Relaxed structures from a DFT study of these cases:
- solid Si2I6; molecular crystal, 4 formula units per primitive cell
- gaseous Si2I6; 4 formula units per primitive cell

They can include metastable forms, forms that only their symmetry keeps from distorting, and reference structures, such as a clean host or a free molecule. Many lattices were held, and may come from another functional.

The crystal (Si2I6), relaxed in rev-vdW-DF2 with the lattice free:
{"group": "Pnma", "cell": {"a": 13.567, "b": 12.375, "c": 7.802}, "sites": [["I", "4c", 0.0023, 0.25, 0.2629], ["I", "4c", 0.2496, 0.75, 0.0953], ["I", "8d", 0.0029, 0.5847, 0.2309], ["I", "8d", 0.248, 0.5855, 0.6151], ["Si", "4c", 0.1006, 0.75, 0.2753], ["Si", "4c", 0.15, 0.75, 0.5634]]}

A free molecule (6 I and 2 Si atoms), relaxed in rev-vdW-DF2:
8
pbc="F F F"
I -2.147 0.711 2.028
I -1.987 -2.144 -0.827
I -1.66 1.752 -1.846
I 1.987 2.144 0.827
I 2.147 -0.711 -2.028
I 1.66 -1.752 1.846
Si -1.168 0.064 -0.13
Si 1.168 -0.064 0.13
